Relaxed structures from a DFT study of these cases:
- a single Cu adatom on Ti(0001)
- a 2-atom Cu cluster on Ti(0001)
- a 3-atom Cu cluster on Ti(0001)
- a 4-atom Cu cluster on Ti(0001)
- a 5-atom Cu cluster on Ti(0001)
- a 6-atom Cu cluster on Ti(0001)

They can include metastable forms and reference structures, such as a clean host or a free molecule. Learned potentials proposed many of the starting structures, and made any amorphous part.

A slab (CuTi64, net moment 15.2 μB), relaxed in PBEsol with the first 32 atoms held:
65
Lattice="11.6044 0 0 5.8022 10.0497 0 0 0 25.1666" pbc="T T F"
Ti 0 0 1.982
Ti 2.901 0 1.982
Ti 5.802 0 1.982
Ti 8.703 0 1.982
Ti 1.45 2.512 1.982
Ti 4.352 2.512 1.982
Ti 7.253 2.512 1.982
Ti 10.154 2.512 1.982
Ti 2.901 5.025 1.982
Ti 5.802 5.025 1.982
Ti 8.703 5.025 1.982
Ti 11.604 5.025 1.982
Ti 4.352 7.537 1.982
Ti 7.253 7.537 1.982
Ti 10.154 7.537 1.982
Ti 13.055 7.537 1.982
Ti 2.901 1.675 4.273
Ti 5.802 1.675 4.273
Ti 8.703 1.675 4.273
Ti 11.604 1.675 4.273
Ti 4.352 4.187 4.273
Ti 7.253 4.187 4.273
Ti 10.154 4.187 4.273
Ti 13.055 4.187 4.273
Ti 5.802 6.7 4.273
Ti 8.703 6.7 4.273
Ti 11.604 6.7 4.273
Ti 14.506 6.7 4.273
Ti 7.253 9.212 4.273
Ti 10.154 9.212 4.273
Ti 13.055 9.212 4.273
Ti 15.956 9.212 4.273
Ti 5.806 0.001 6.639
Ti 1.463 2.5 6.628
Ti 10.148 2.499 6.627
Ti 5.806 4.981 6.649
Ti 11.609 5.042 6.622
Ti 2.964 5.058 6.622
Ti 8.647 5.059 6.621
Ti 7.295 7.566 6.65
Ti 15.922 7.566 6.649
Ti 5.806 9.999 6.628
Ti 2.898 0.022 6.681
Ti 8.714 0.022 6.681
Ti 4.326 2.521 6.683
Ti 7.287 2.521 6.684
Ti 10.175 7.51 6.687
Ti 13.043 7.512 6.686
Ti 10.136 4.204 8.739
Ti 13.084 4.203 8.742
Ti 5.808 6.704 8.74
Ti 5.809 1.664 8.783
Ti 11.611 1.665 8.763
Ti 4.357 4.202 8.826
Ti 7.26 4.202 8.826
Ti 8.7 6.696 8.823
Ti 14.521 6.696 8.822
Ti 7.251 9.219 8.821
Ti 10.174 9.218 8.789
Ti 13.047 9.219 8.79
Ti 15.97 9.22 8.82
Ti 2.878 1.694 8.861
Ti 8.741 1.695 8.863
Ti 11.612 6.653 8.872
Cu 11.606 3.4 10.607

A slab (CuTi64, net moment 15.1 μB), relaxed in PBEsol with the first 32 atoms held:
65
Lattice="11.6044 0 0 5.8022 10.0497 0 0 0 25.1666" pbc="T T F"
Ti 0 0 1.982
Ti 2.901 0 1.982
Ti 5.802 0 1.982
Ti 8.703 0 1.982
Ti 1.45 2.512 1.982
Ti 4.352 2.512 1.982
Ti 7.253 2.512 1.982
Ti 10.154 2.512 1.982
Ti 2.901 5.025 1.982
Ti 5.802 5.025 1.982
Ti 8.703 5.025 1.982
Ti 11.604 5.025 1.982
Ti 4.352 7.537 1.982
Ti 7.253 7.537 1.982
Ti 10.154 7.537 1.982
Ti 13.055 7.537 1.982
Ti 2.901 1.675 4.273
Ti 5.802 1.675 4.273
Ti 8.703 1.675 4.273
Ti 11.604 1.675 4.273
Ti 4.352 4.187 4.273
Ti 7.253 4.187 4.273
Ti 10.154 4.187 4.273
Ti 13.055 4.187 4.273
Ti 5.802 6.7 4.273
Ti 8.703 6.7 4.273
Ti 11.604 6.7 4.273
Ti 14.506 6.7 4.273
Ti 7.253 9.212 4.273
Ti 10.154 9.212 4.273
Ti 13.055 9.212 4.273
Ti 15.956 9.212 4.273
Ti 2.992 0.045 6.616
Ti 8.62 0.046 6.614
Ti 11.608 0.026 6.609
Ti 4.316 2.562 6.648
Ti 7.298 2.562 6.649
Ti 5.807 5.007 6.649
Ti 11.609 5.02 6.64
Ti 4.365 7.496 6.631
Ti 7.247 7.497 6.631
Ti 11.609 9.992 6.646
Ti 1.428 2.472 6.694
Ti 10.186 2.473 6.694
Ti 8.726 5.042 6.672
Ti 14.492 5.04 6.672
Ti 10.107 7.571 6.679
Ti 13.11 7.57 6.679
Ti 5.809 1.679 8.72
Ti 7.304 9.232 8.706
Ti 15.918 9.232 8.703
Ti 2.926 1.674 8.827
Ti 8.694 1.673 8.828
Ti 4.36 4.215 8.815
Ti 7.259 4.215 8.815
Ti 10.18 4.182 8.794
Ti 13.042 4.182 8.795
Ti 5.81 6.729 8.824
Ti 11.611 6.696 8.756
Ti 10.17 9.234 8.847
Ti 13.055 9.233 8.845
Ti 11.613 1.591 8.899
Ti 8.689 6.711 8.852
Ti 14.534 6.71 8.852
Cu 5.806 8.639 10.595

A slab (CuTi64, net moment 1.9 μB), relaxed in r2SCAN+rVV10 with the first 32 atoms held:
65
Lattice="11.712 0 0 5.856 10.1429 0 0 0 25.4" pbc="T T F"
Ti 0 0 2
Ti 2.928 0 2
Ti 5.856 0 2
Ti 8.784 0 2
Ti 1.464 2.535 2
Ti 4.392 2.535 2
Ti 7.32 2.535 2
Ti 10.248 2.535 2
Ti 2.928 5.072 2
Ti 5.856 5.072 2
Ti 8.784 5.072 2
Ti 11.712 5.072 2
Ti 4.392 7.607 2
Ti 7.32 7.607 2
Ti 10.248 7.607 2
Ti 13.176 7.607 2
Ti 2.928 1.691 4.313
Ti 5.856 1.691 4.313
Ti 8.784 1.691 4.313
Ti 11.712 1.691 4.313
Ti 4.392 4.226 4.313
Ti 7.32 4.226 4.313
Ti 10.248 4.226 4.313
Ti 13.176 4.226 4.313
Ti 5.856 6.762 4.313
Ti 8.784 6.762 4.313
Ti 11.712 6.762 4.313
Ti 14.64 6.762 4.313
Ti 7.32 9.297 4.313
Ti 10.248 9.297 4.313
Ti 13.176 9.297 4.313
Ti 16.104 9.297 4.313
Ti 11.713 5.074 6.747
Ti 2.924 0.012 6.793
Ti 5.856 0 6.765
Ti 8.788 0.012 6.793
Ti 1.463 2.531 6.75
Ti 4.374 2.539 6.792
Ti 7.34 2.539 6.793
Ti 10.249 2.53 6.75
Ti 5.856 5.042 6.773
Ti 2.967 5.092 6.762
Ti 8.745 5.092 6.762
Ti 7.344 7.623 6.771
Ti 10.259 7.589 6.795
Ti 13.166 7.59 6.795
Ti 16.081 7.623 6.771
Ti 5.857 10.107 6.767
Ti 11.712 1.676 8.933
Ti 10.227 4.237 8.913
Ti 13.196 4.236 8.915
Ti 5.856 6.762 8.934
Ti 2.895 1.71 9.017
Ti 5.856 1.697 8.963
Ti 8.818 1.71 9.018
Ti 4.389 4.23 8.991
Ti 7.323 4.23 8.991
Ti 11.712 6.716 9.025
Ti 8.782 6.756 8.989
Ti 14.642 6.756 8.989
Ti 7.315 9.302 8.988
Ti 10.245 9.29 8.968
Ti 13.18 9.291 8.968
Ti 16.109 9.301 8.988
Cu 11.708 3.42 10.796

A slab (CuTi64, net moment 4.3 μB), relaxed in RPBE with the first 32 atoms held:
65
Lattice="11.8676 0 0 5.9338 10.2777 0 0 0 25.7376" pbc="T T F"
Ti 0 0 2.027
Ti 2.967 0 2.027
Ti 5.934 0 2.027
Ti 8.9 0 2.027
Ti 1.483 2.569 2.027
Ti 4.451 2.569 2.027
Ti 7.418 2.569 2.027
Ti 10.384 2.569 2.027
Ti 2.967 5.139 2.027
Ti 5.934 5.139 2.027
Ti 8.9 5.139 2.027
Ti 11.867 5.139 2.027
Ti 4.451 7.708 2.027
Ti 7.418 7.708 2.027
Ti 10.384 7.708 2.027
Ti 13.351 7.708 2.027
Ti 2.967 1.713 4.37
Ti 5.934 1.713 4.37
Ti 8.9 1.713 4.37
Ti 11.867 1.713 4.37
Ti 4.451 4.282 4.37
Ti 7.418 4.282 4.37
Ti 10.384 4.282 4.37
Ti 13.351 4.282 4.37
Ti 5.934 6.852 4.37
Ti 8.9 6.852 4.37
Ti 11.867 6.852 4.37
Ti 14.835 6.852 4.37
Ti 7.418 9.421 4.37
Ti 10.384 9.421 4.37
Ti 13.351 9.421 4.37
Ti 16.318 9.421 4.37
Ti 2.957 0.01 6.834
Ti 8.904 0.011 6.834
Ti 1.481 2.562 6.815
Ti 4.428 2.572 6.832
Ti 7.434 2.573 6.831
Ti 10.38 2.562 6.815
Ti 5.931 5.107 6.832
Ti 11.865 5.146 6.814
Ti 2.995 5.153 6.803
Ti 8.867 5.153 6.803
Ti 7.438 7.721 6.832
Ti 10.39 7.69 6.833
Ti 13.338 7.691 6.834
Ti 16.29 7.722 6.832
Ti 5.931 10.248 6.806
Ti 11.864 10.275 6.823
Ti 5.928 1.716 9.015
Ti 11.861 1.702 9.018
Ti 4.43 4.28 9.037
Ti 7.425 4.279 9.037
Ti 10.369 4.284 9.006
Ti 13.354 4.285 9.004
Ti 5.928 6.848 9.008
Ti 8.902 6.836 9.034
Ti 14.821 6.836 9.034
Ti 7.403 9.429 9.035
Ti 10.375 9.414 9.02
Ti 13.348 9.414 9.021
Ti 16.32 9.429 9.036
Ti 2.941 1.722 9.052
Ti 8.914 1.722 9.053
Ti 11.86 6.826 9.058
Cu 11.861 3.45 10.956

A slab (Cu2Ti64, net moment 14.6 μB), relaxed in PBEsol with the first 32 atoms held:
66
Lattice="11.6044 0 0 5.8022 10.0497 0 0 0 25.1666" pbc="T T F"
Ti 0 0 1.982
Ti 2.901 0 1.982
Ti 5.802 0 1.982
Ti 8.703 0 1.982
Ti 1.45 2.512 1.982
Ti 4.352 2.512 1.982
Ti 7.253 2.512 1.982
Ti 10.154 2.512 1.982
Ti 2.901 5.025 1.982
Ti 5.802 5.025 1.982
Ti 8.703 5.025 1.982
Ti 11.604 5.025 1.982
Ti 4.352 7.537 1.982
Ti 7.253 7.537 1.982
Ti 10.154 7.537 1.982
Ti 13.055 7.537 1.982
Ti 2.901 1.675 4.273
Ti 5.802 1.675 4.273
Ti 8.703 1.675 4.273
Ti 11.604 1.675 4.273
Ti 4.352 4.187 4.273
Ti 7.253 4.187 4.273
Ti 10.154 4.187 4.273
Ti 13.055 4.187 4.273
Ti 5.802 6.7 4.273
Ti 8.703 6.7 4.273
Ti 11.604 6.7 4.273
Ti 14.506 6.7 4.273
Ti 7.253 9.212 4.273
Ti 10.154 9.212 4.273
Ti 13.055 9.212 4.273
Ti 15.956 9.212 4.273
Ti 10.077 2.494 6.63
Ti 4.475 2.575 6.592
Ti 12.955 2.574 6.56
Ti 8.665 5.062 6.648
Ti 10.189 7.469 6.63
Ti 15.929 7.543 6.639
Ti 8.686 9.962 6.587
Ti 5.771 0.041 6.652
Ti 8.739 0.02 6.678
Ti 7.283 2.466 6.653
Ti 2.892 4.927 6.707
Ti 11.639 5.042 6.667
Ti 5.751 5.072 6.675
Ti 13.016 7.529 6.671
Ti 7.251 7.592 6.715
Ti 5.872 10.017 6.676
Ti 2.917 1.707 8.574
Ti 11.554 1.687 8.761
Ti 7.222 4.17 8.764
Ti 10.133 4.186 8.766
Ti 5.789 6.742 8.811
Ti 8.712 6.722 8.821
Ti 14.511 6.677 8.771
Ti 10.152 9.162 8.766
Ti 13.058 9.214 8.788
Ti 15.983 9.19 8.803
Ti 5.796 1.662 8.86
Ti 8.684 1.666 8.872
Ti 4.365 4.134 8.902
Ti 13.017 4.112 8.887
Ti 11.61 6.681 8.855
Ti 7.33 9.328 8.974
Cu 3.919 0.851 10.589
Cu 1.677 2.013 10.608

A slab (Cu2Ti64, net moment 14.6 μB), relaxed in PBEsol with the first 32 atoms held:
66
Lattice="11.6044 0 0 5.8022 10.0497 0 0 0 25.1666" pbc="T T F"
Ti 0 0 1.982
Ti 2.901 0 1.982
Ti 5.802 0 1.982
Ti 8.703 0 1.982
Ti 1.45 2.512 1.982
Ti 4.352 2.512 1.982
Ti 7.253 2.512 1.982
Ti 10.154 2.512 1.982
Ti 2.901 5.025 1.982
Ti 5.802 5.025 1.982
Ti 8.703 5.025 1.982
Ti 11.604 5.025 1.982
Ti 4.352 7.537 1.982
Ti 7.253 7.537 1.982
Ti 10.154 7.537 1.982
Ti 13.055 7.537 1.982
Ti 2.901 1.675 4.273
Ti 5.802 1.675 4.273
Ti 8.703 1.675 4.273
Ti 11.604 1.675 4.273
Ti 4.352 4.187 4.273
Ti 7.253 4.187 4.273
Ti 10.154 4.187 4.273
Ti 13.055 4.187 4.273
Ti 5.802 6.7 4.273
Ti 8.703 6.7 4.273
Ti 11.604 6.7 4.273
Ti 14.506 6.7 4.273
Ti 7.253 9.212 4.273
Ti 10.154 9.212 4.273
Ti 13.055 9.212 4.273
Ti 15.956 9.212 4.273
Ti 5.775 0.002 6.639
Ti 10.138 2.421 6.586
Ti 13.025 2.551 6.648
Ti 5.732 4.999 6.632
Ti 8.605 5.088 6.56
Ti 11.729 5.085 6.593
Ti 15.913 7.575 6.648
Ti 5.838 9.98 6.629
Ti 8.701 0.055 6.712
Ti 4.386 2.535 6.678
Ti 7.33 2.483 6.679
Ti 2.941 4.979 6.656
Ti 10.152 7.441 6.704
Ti 7.288 7.557 6.664
Ti 13.006 7.575 6.673
Ti 8.668 10.042 6.673
Ti 10.169 4.214 8.573
Ti 11.604 1.625 8.764
Ti 2.905 1.681 8.788
Ti 5.832 1.654 8.797
Ti 7.213 4.202 8.77
Ti 5.781 6.699 8.761
Ti 14.475 6.681 8.769
Ti 10.16 9.19 8.774
Ti 13.043 9.249 8.806
Ti 15.963 9.235 8.82
Ti 4.34 4.178 8.877
Ti 13.052 4.171 8.856
Ti 8.668 6.634 8.881
Ti 11.614 6.643 8.905
Ti 7.257 9.194 8.856
Ti 8.786 1.783 8.974
Cu 11.171 3.367 10.587
Cu 8.948 4.569 10.61

A slab (Cu2Ti64, net moment 3.8 μB), relaxed in r2SCAN+rVV10 with the first 32 atoms held:
66
Lattice="11.712 0 0 5.856 10.1429 0 0 0 25.4" pbc="T T F"
Ti 0 0 2
Ti 2.928 0 2
Ti 5.856 0 2
Ti 8.784 0 2
Ti 1.464 2.535 2
Ti 4.392 2.535 2
Ti 7.32 2.535 2
Ti 10.248 2.535 2
Ti 2.928 5.072 2
Ti 5.856 5.072 2
Ti 8.784 5.072 2
Ti 11.712 5.072 2
Ti 4.392 7.607 2
Ti 7.32 7.607 2
Ti 10.248 7.607 2
Ti 13.176 7.607 2
Ti 2.928 1.691 4.313
Ti 5.856 1.691 4.313
Ti 8.784 1.691 4.313
Ti 11.712 1.691 4.313
Ti 4.392 4.226 4.313
Ti 7.32 4.226 4.313
Ti 10.248 4.226 4.313
Ti 13.176 4.226 4.313
Ti 5.856 6.762 4.313
Ti 8.784 6.762 4.313
Ti 11.712 6.762 4.313
Ti 14.64 6.762 4.313
Ti 7.32 9.297 4.313
Ti 10.248 9.297 4.313
Ti 13.176 9.297 4.313
Ti 16.104 9.297 4.313
Ti 10.247 2.443 6.704
Ti 8.712 5.109 6.679
Ti 11.786 5.11 6.703
Ti 5.838 0.002 6.771
Ti 8.745 0.017 6.812
Ti 7.369 2.547 6.796
Ti 4.398 2.552 6.783
Ti 13.137 2.554 6.768
Ti 2.949 5.055 6.779
Ti 5.84 5.057 6.777
Ti 7.321 7.626 6.777
Ti 10.255 7.554 6.794
Ti 13.139 7.624 6.813
Ti 16.085 7.612 6.784
Ti 5.877 10.124 6.777
Ti 8.774 10.13 6.784
Ti 10.244 4.222 8.716
Ti 2.912 1.699 8.955
Ti 5.881 1.697 8.96
Ti 11.707 1.693 8.991
Ti 4.39 4.239 8.998
Ti 7.329 4.244 8.994
Ti 13.167 4.226 8.992
Ti 8.767 6.734 8.994
Ti 5.857 6.76 8.972
Ti 14.609 6.754 8.976
Ti 7.311 9.291 8.997
Ti 10.248 9.262 8.963
Ti 13.157 9.306 9
Ti 16.093 9.322 8.973
Ti 8.83 1.763 9.085
Ti 11.665 6.679 9.084
Cu 11.321 3.604 10.765
Cu 9.174 4.837 10.772

A slab (Cu2Ti64, net moment 5.4 μB), relaxed in RPBE with the first 32 atoms held:
66
Lattice="11.8676 0 0 5.9338 10.2777 0 0 0 25.7376" pbc="T T F"
Ti 0 0 2.027
Ti 2.967 0 2.027
Ti 5.934 0 2.027
Ti 8.9 0 2.027
Ti 1.483 2.569 2.027
Ti 4.451 2.569 2.027
Ti 7.418 2.569 2.027
Ti 10.384 2.569 2.027
Ti 2.967 5.139 2.027
Ti 5.934 5.139 2.027
Ti 8.9 5.139 2.027
Ti 11.867 5.139 2.027
Ti 4.451 7.708 2.027
Ti 7.418 7.708 2.027
Ti 10.384 7.708 2.027
Ti 13.351 7.708 2.027
Ti 2.967 1.713 4.37
Ti 5.934 1.713 4.37
Ti 8.9 1.713 4.37
Ti 11.867 1.713 4.37
Ti 4.451 4.282 4.37
Ti 7.418 4.282 4.37
Ti 10.384 4.282 4.37
Ti 13.351 4.282 4.37
Ti 5.934 6.852 4.37
Ti 8.9 6.852 4.37
Ti 11.867 6.852 4.37
Ti 14.835 6.852 4.37
Ti 7.418 9.421 4.37
Ti 10.384 9.421 4.37
Ti 13.351 9.421 4.37
Ti 16.318 9.421 4.37
Ti 8.829 5.185 6.739
Ti 10.367 2.493 6.767
Ti 4.48 2.592 6.836
Ti 7.477 2.553 6.838
Ti 13.316 2.602 6.817
Ti 2.981 5.104 6.834
Ti 5.902 5.126 6.815
Ti 11.957 5.175 6.77
Ti 10.378 7.638 6.843
Ti 7.44 7.717 6.831
Ti 16.297 7.724 6.841
Ti 5.955 10.242 6.815
Ti 8.878 10.264 6.827
Ti 11.848 10.273 6.818
Ti 8.892 0.037 6.859
Ti 13.312 7.729 6.85
Ti 10.382 4.293 8.839
Ti 2.962 1.717 8.994
Ti 5.961 1.702 9.015
Ti 11.859 1.704 9.019
Ti 7.414 4.289 9.017
Ti 5.936 6.848 9.024
Ti 14.811 6.841 9.021
Ti 7.417 9.409 9.043
Ti 10.382 9.389 9.006
Ti 13.355 9.444 9.035
Ti 16.315 9.441 9.037
Ti 4.447 4.285 9.051
Ti 13.327 4.27 9.074
Ti 8.886 6.807 9.076
Ti 11.845 6.797 9.096
Ti 8.95 1.776 9.153
Cu 11.455 3.51 10.919
Cu 9.174 4.827 10.931

A slab (Cu3Ti64, net moment 14.2 μB), relaxed in PBEsol with the first 32 atoms held:
67
Lattice="11.6044 0 0 5.8022 10.0497 0 0 0 25.1666" pbc="T T F"
Ti 0 0 1.982
Ti 2.901 0 1.982
Ti 5.802 0 1.982
Ti 8.703 0 1.982
Ti 1.45 2.512 1.982
Ti 4.352 2.512 1.982
Ti 7.253 2.512 1.982
Ti 10.154 2.512 1.982
Ti 2.901 5.025 1.982
Ti 5.802 5.025 1.982
Ti 8.703 5.025 1.982
Ti 11.604 5.025 1.982
Ti 4.352 7.537 1.982
Ti 7.253 7.537 1.982
Ti 10.154 7.537 1.982
Ti 13.055 7.537 1.982
Ti 2.901 1.675 4.273
Ti 5.802 1.675 4.273
Ti 8.703 1.675 4.273
Ti 11.604 1.675 4.273
Ti 4.352 4.187 4.273
Ti 7.253 4.187 4.273
Ti 10.154 4.187 4.273
Ti 13.055 4.187 4.273
Ti 5.802 6.7 4.273
Ti 8.703 6.7 4.273
Ti 11.604 6.7 4.273
Ti 14.506 6.7 4.273
Ti 7.253 9.212 4.273
Ti 10.154 9.212 4.273
Ti 13.055 9.212 4.273
Ti 15.956 9.212 4.273
Ti 8.708 0.004 6.647
Ti 5.874 0.092 6.608
Ti 10.201 2.411 6.609
Ti 8.669 4.97 6.577
Ti 10.225 7.536 6.577
Ti 7.224 7.6 6.577
Ti 15.845 7.554 6.609
Ti 4.334 2.465 6.678
Ti 7.304 2.575 6.706
Ti 13.029 2.559 6.678
Ti 2.958 5.032 6.678
Ti 5.872 4.953 6.665
Ti 11.637 5.121 6.666
Ti 12.982 7.548 6.704
Ti 5.836 9.981 6.705
Ti 8.609 10.031 6.665
Ti 10.193 4.098 8.676
Ti 5.706 6.715 8.674
Ti 8.706 6.702 8.662
Ti 10.218 9.293 8.674
Ti 11.653 1.612 8.826
Ti 2.884 1.661 8.822
Ti 5.841 1.748 8.827
Ti 8.745 1.674 8.822
Ti 4.378 4.178 8.822
Ti 13.055 4.216 8.823
Ti 14.429 6.695 8.827
Ti 13.043 9.248 8.82
Ti 15.938 9.183 8.822
Ti 7.32 4.289 8.972
Ti 11.49 6.709 8.973
Ti 7.31 9.11 8.972
Cu 9.451 5.458 10.646
Cu 7.254 6.681 10.646
Cu 9.411 7.972 10.645

A slab (Cu3Ti64, net moment 13.8 μB), relaxed in PBEsol with the first 32 atoms held:
67
Lattice="11.6044 0 0 5.8022 10.0497 0 0 0 25.1666" pbc="T T F"
Ti 0 0 1.982
Ti 2.901 0 1.982
Ti 5.802 0 1.982
Ti 8.703 0 1.982
Ti 1.45 2.512 1.982
Ti 4.352 2.512 1.982
Ti 7.253 2.512 1.982
Ti 10.154 2.512 1.982
Ti 2.901 5.025 1.982
Ti 5.802 5.025 1.982
Ti 8.703 5.025 1.982
Ti 11.604 5.025 1.982
Ti 4.352 7.537 1.982
Ti 7.253 7.537 1.982
Ti 10.154 7.537 1.982
Ti 13.055 7.537 1.982
Ti 2.901 1.675 4.273
Ti 5.802 1.675 4.273
Ti 8.703 1.675 4.273
Ti 11.604 1.675 4.273
Ti 4.352 4.187 4.273
Ti 7.253 4.187 4.273
Ti 10.154 4.187 4.273
Ti 13.055 4.187 4.273
Ti 5.802 6.7 4.273
Ti 8.703 6.7 4.273
Ti 11.604 6.7 4.273
Ti 14.506 6.7 4.273
Ti 7.253 9.212 4.273
Ti 10.154 9.212 4.273
Ti 13.055 9.212 4.273
Ti 15.956 9.212 4.273
Ti 11.549 0.013 6.649
Ti 1.5 2.396 6.632
Ti 4.306 2.473 6.594
Ti 7.26 2.562 6.648
Ti 11.54 4.998 6.572
Ti 5.932 5.067 6.595
Ti 14.451 5.1 6.554
Ti 10.042 7.615 6.614
Ti 11.626 9.912 6.649
Ti 8.653 0.041 6.672
Ti 2.964 0.058 6.704
Ti 10.201 2.566 6.734
Ti 8.76 5.011 6.692
Ti 4.334 7.427 6.735
Ti 7.187 7.552 6.668
Ti 13.162 7.56 6.653
Ti 4.395 4.236 8.608
Ti 5.824 1.613 8.712
Ti 13.029 4.132 8.669
Ti 11.555 6.754 8.652
Ti 11.658 1.648 8.848
Ti 8.706 1.686 8.822
Ti 8.669 6.719 8.809
Ti 15.928 9.175 8.772
Ti 7.258 9.259 8.762
Ti 7.264 4.159 8.871
Ti 10.225 4.267 8.932
Ti 5.808 6.634 8.895
Ti 10.163 9.224 8.883
Ti 13.084 9.172 8.877
Ti 3.008 1.777 8.975
Ti 14.407 6.569 8.98
Cu 5.329 3.227 10.591
Cu 3.001 4.24 10.633
Cu 12.377 5.428 10.613

A slab (Cu3Ti64, net moment 5.2 μB), relaxed in r2SCAN+rVV10 with the first 32 atoms held:
67
Lattice="11.712 0 0 5.856 10.1429 0 0 0 25.4" pbc="T T F"
Ti 0 0 2
Ti 2.928 0 2
Ti 5.856 0 2
Ti 8.784 0 2
Ti 1.464 2.535 2
Ti 4.392 2.535 2
Ti 7.32 2.535 2
Ti 10.248 2.535 2
Ti 2.928 5.072 2
Ti 5.856 5.072 2
Ti 8.784 5.072 2
Ti 11.712 5.072 2
Ti 4.392 7.607 2
Ti 7.32 7.607 2
Ti 10.248 7.607 2
Ti 13.176 7.607 2
Ti 2.928 1.691 4.313
Ti 5.856 1.691 4.313
Ti 8.784 1.691 4.313
Ti 11.712 1.691 4.313
Ti 4.392 4.226 4.313
Ti 7.32 4.226 4.313
Ti 10.248 4.226 4.313
Ti 13.176 4.226 4.313
Ti 5.856 6.762 4.313
Ti 8.784 6.762 4.313
Ti 11.712 6.762 4.313
Ti 14.64 6.762 4.313
Ti 7.32 9.297 4.313
Ti 10.248 9.297 4.313
Ti 13.176 9.297 4.313
Ti 16.104 9.297 4.313
Ti 1.516 2.466 6.733
Ti 4.37 2.478 6.712
Ti 5.952 5.096 6.712
Ti 11.654 5.087 6.704
Ti 14.613 5.144 6.653
Ti 2.92 0.022 6.818
Ti 8.777 0.028 6.781
Ti 11.673 -0.001 6.783
Ti 7.304 2.568 6.768
Ti 10.292 2.588 6.806
Ti 8.81 5.051 6.808
Ti 4.36 7.547 6.834
Ti 7.277 7.634 6.809
Ti 13.229 7.604 6.788
Ti 10.214 7.651 6.757
Ti 11.73 10.1 6.779
Ti 4.391 4.248 8.731
Ti 13.16 4.203 8.782
Ti 11.688 6.793 8.916
Ti 5.863 1.697 8.951
Ti 8.799 1.727 8.961
Ti 11.759 1.717 8.995
Ti 7.322 4.225 9.03
Ti 8.773 6.769 8.974
Ti 7.307 9.335 8.992
Ti 10.241 9.331 8.995
Ti 13.192 9.28 8.988
Ti 16.085 9.254 8.974
Ti 2.995 1.778 9.114
Ti 10.305 4.285 9.072
Ti 14.569 6.641 9.136
Ti 5.819 6.688 9.053
Cu 5.368 3.496 10.772
Cu 3.001 4.317 10.767
Cu 12.373 5.227 10.804

A slab (Cu3Ti64, net moment 6.9 μB), relaxed in RPBE with the first 32 atoms held:
67
Lattice="11.8676 0 0 5.9338 10.2777 0 0 0 25.7376" pbc="T T F"
Ti 0 0 2.027
Ti 2.967 0 2.027
Ti 5.934 0 2.027
Ti 8.9 0 2.027
Ti 1.483 2.569 2.027
Ti 4.451 2.569 2.027
Ti 7.418 2.569 2.027
Ti 10.384 2.569 2.027
Ti 2.967 5.139 2.027
Ti 5.934 5.139 2.027
Ti 8.9 5.139 2.027
Ti 11.867 5.139 2.027
Ti 4.451 7.708 2.027
Ti 7.418 7.708 2.027
Ti 10.384 7.708 2.027
Ti 13.351 7.708 2.027
Ti 2.967 1.713 4.37
Ti 5.934 1.713 4.37
Ti 8.9 1.713 4.37
Ti 11.867 1.713 4.37
Ti 4.451 4.282 4.37
Ti 7.418 4.282 4.37
Ti 10.384 4.282 4.37
Ti 13.351 4.282 4.37
Ti 5.934 6.852 4.37
Ti 8.9 6.852 4.37
Ti 11.867 6.852 4.37
Ti 14.835 6.852 4.37
Ti 7.418 9.421 4.37
Ti 10.384 9.421 4.37
Ti 13.351 9.421 4.37
Ti 16.318 9.421 4.37
Ti 11.792 5.155 6.742
Ti 14.799 5.224 6.717
Ti 8.875 0.04 6.832
Ti 11.828 0.015 6.839
Ti 1.527 2.487 6.788
Ti 4.409 2.526 6.772
Ti 7.408 2.617 6.82
Ti 8.924 5.124 6.845
Ti 6.037 5.174 6.764
Ti 13.422 7.717 6.838
Ti 10.326 7.768 6.797
Ti 11.878 10.218 6.811
Ti 2.977 0.045 6.867
Ti 10.43 2.628 6.868
Ti 4.418 7.632 6.88
Ti 7.372 7.739 6.853
Ti 4.465 4.326 8.841
Ti 13.321 4.266 8.867
Ti 11.833 6.89 8.947
Ti 5.942 1.699 8.983
Ti 8.918 1.74 9.02
Ti 8.889 6.863 9.028
Ti 13.36 9.419 9.048
Ti 16.292 9.386 9.012
Ti 7.414 9.469 9.034
Ti 11.907 1.727 9.058
Ti 7.416 4.28 9.082
Ti 10.431 4.348 9.116
Ti 5.921 6.802 9.087
Ti 10.387 9.442 9.052
Ti 3.023 1.808 9.161
Ti 14.77 6.744 9.184
Cu 5.489 3.438 10.91
Cu 3.011 4.354 10.918
Cu 12.433 5.331 10.928
